Relaxed surfaces of Ca3Ni2Ga3 (Cmcm)

Miller indices refer to the conventional cell with roughly a = 4.2 Å, b = 10.8 Å, c = 15.1 Å. A slab's termination, or an adsorbate's site, needn't be the most stable one. Unless it was free, the lattice is the bulk crystal's, which may come from another functional.

A (001) slab (6 Ca, 6 Ga and 4 Ni atoms), relaxed in RPBE with the first 8 atoms held:
16
Lattice="4.1728 0 0 2.0864 5.4998 0 0 0 28.1658" pbc="T T F"
Ga 2.086 3.721 10.754
Ga 4.173 1.779 11.924
Ni 2.086 2.488 12.998
Ca 4.173 4.809 12.98
Ca 4.173 1.545 15.168
Ga 2.086 3.764 15.168
Ni 2.086 2.488 17.338
Ca 4.173 4.809 17.356
Ca 2.086 3.989 7.526
Ga 4.173 1.683 7.696
Ni 4.173 3.064 9.677
Ca 2.086 0.661 9.753
Ga 4.173 1.62 18.262
Ga 2.086 4.43 19.765
Ni 4.173 3.382 19.885
Ca 2.086 1.31 20.581

A (001) slab (6 Ca, 6 Ga and 4 Ni atoms), relaxed in RPBE with the first 10 atoms held:
16
Lattice="4.1728 0 0 2.0864 5.4998 0 0 0 28.1658" pbc="T T F"
Ca 2.086 3.989 6.276
Ga 4.173 1.683 6.446
Ni 4.173 3.064 8.427
Ca 2.086 0.661 8.503
Ga 2.086 3.721 9.504
Ga 4.173 1.779 10.674
Ni 2.086 2.488 11.748
Ca 4.173 4.809 11.73
Ca 4.173 1.545 13.918
Ga 2.086 3.764 13.918
Ca 4.173 4.837 16.021
Ni 2.086 2.676 16.476
Ga 4.173 1.535 16.967
Ni 4.173 3.392 18.444
Ga 2.086 4.483 18.453
Ca 2.086 1.348 19.295

A (001) slab (6 Ca, 6 Ga and 4 Ni atoms), relaxed in RPBE with the first 11 atoms held:
16
Lattice="4.1728 0 0 2.0864 5.4998 0 0 0 28.1658" pbc="T T F"
Ca 2.086 1.31 6.334
Ni 4.173 3.382 7.031
Ga 2.086 4.43 7.151
Ga 4.173 1.62 8.654
Ni 2.086 2.488 9.578
Ca 4.173 4.809 9.559
Ca 4.173 1.545 11.748
Ga 2.086 3.764 11.748
Ni 2.086 2.488 13.918
Ca 4.173 4.809 13.936
Ga 4.173 1.779 14.991
Ga 2.086 3.637 16.158
Ca 2.086 0.601 17.171
Ni 4.173 3.015 17.261
Ga 4.173 1.622 19.227
Ca 2.086 3.931 19.389

A (001) slab with CO added as an adsorbate (1 C, 12 Ca, 12 Ga, 8 Ni and 1 O atoms), relaxed in RPBE with the first 20 atoms held:
34
Lattice="2.0864 5.4998 0 -6.2592 5.4998 0 0 0 28.1658" pbc="T T F"
Ca -2.086 3.989 6.276
Ca -4.173 9.489 6.276
Ga 0 1.683 6.446
Ga -2.086 7.182 6.446
Ni 0 3.064 8.427
Ni -2.086 8.564 8.427
Ca -4.173 6.161 8.503
Ca 0 6.161 8.503
Ga -2.086 3.721 9.504
Ga -4.173 9.221 9.504
Ga 0 1.779 10.674
Ga -2.086 7.278 10.674
Ni -2.086 2.488 11.748
Ca -4.173 4.809 11.73
Ca 0 4.809 11.73
Ni -4.173 7.988 11.748
Ca 0 1.545 13.918
Ga -2.086 3.764 13.918
Ca -2.086 7.045 13.918
Ga -4.173 9.264 13.918
Ca -4.17 4.797 16.031
Ca 0.001 4.852 15.981
Ni -4.185 8.123 16.448
Ni -2.065 2.67 16.465
Ga -0.001 1.468 16.972
Ga -2.072 7.09 16.988
Ga -2.079 4.473 18.303
Ga -4.166 9.918 18.336
Ni -0.007 3.367 18.36
Ni -2.061 8.841 18.781
Ca -4.196 6.735 19.278
Ca 0.039 6.727 19.274
C -2.076 8.331 20.444
O -2.108 8.062 21.607

A (001) slab with CO added as an adsorbate (1 C, 12 Ca, 12 Ga, 8 Ni and 1 O atoms), relaxed in RPBE with the first 20 atoms held:
34
Lattice="2.0864 5.4998 0 -6.2592 5.4998 0 0 0 28.1658" pbc="T T F"
Ca -2.086 3.989 6.276
Ca -4.173 9.489 6.276
Ga 0 1.683 6.446
Ga -2.086 7.182 6.446
Ni 0 3.064 8.427
Ni -2.086 8.564 8.427
Ca -4.173 6.161 8.503
Ca 0 6.161 8.503
Ga -2.086 3.721 9.504
Ga -4.173 9.221 9.504
Ga 0 1.779 10.674
Ga -2.086 7.278 10.674
Ni -2.086 2.488 11.748
Ca -4.173 4.809 11.73
Ca 0 4.809 11.73
Ni -4.173 7.988 11.748
Ca 0 1.545 13.918
Ga -2.086 3.764 13.918
Ca -2.086 7.045 13.918
Ga -4.173 9.264 13.918
Ca -4.174 4.848 15.983
Ca 0.003 4.8 16.029
Ni -4.138 8.153 16.398
Ni -2.091 2.627 16.486
Ga 0.034 1.593 16.991
Ga -2.09 6.964 16.975
Ga -2.091 4.442 18.328
Ga -4.183 9.913 18.299
Ni -2.087 8.86 18.358
Ni -0.016 3.338 18.781
Ca -4.121 6.674 19.307
Ca -0.014 6.732 19.271
C 0.193 2.695 20.377
O 0.558 2.232 21.427

A (001) slab with CO added as an adsorbate (1 C, 12 Ca, 12 Ga, 8 Ni and 1 O atoms), relaxed in RPBE with the first 22 atoms held:
34
Lattice="2.0864 5.4998 0 -6.2592 5.4998 0 0 0 28.1658" pbc="T T F"
Ca -4.173 6.81 6.334
Ca 0 6.81 6.334
Ni 0 3.382 7.031
Ni -2.086 8.882 7.031
Ga -2.086 4.43 7.151
Ga -4.173 9.93 7.151
Ga 0 1.62 8.654
Ga -2.086 7.12 8.654
Ni -2.086 2.488 9.578
Ca -4.173 4.809 9.559
Ca 0 4.809 9.559
Ni -4.173 7.988 9.578
Ca 0 1.545 11.748
Ga -2.086 3.764 11.748
Ca -2.086 7.045 11.748
Ga -4.173 9.264 11.748
Ni -2.086 2.488 13.918
Ca -4.173 4.809 13.936
Ca 0 4.809 13.936
Ni -4.173 7.988 13.918
Ga 0 1.779 14.991
Ga -2.086 7.278 14.991
Ga -2.056 3.801 16.071
Ga -4.217 9.192 16.154
Ni -2.094 8.636 17.14
Ni -0.028 2.979 17.233
Ca -0.173 6.19 17.21
Ca -3.997 6.175 17.429
C -1.975 7.641 18.668
Ga -2.066 3.581 18.843
Ga -0.251 1.652 19.3
Ca -4.098 9.307 19.311
O -2.701 7.584 19.826
Ca -1.097 6.163 20.435
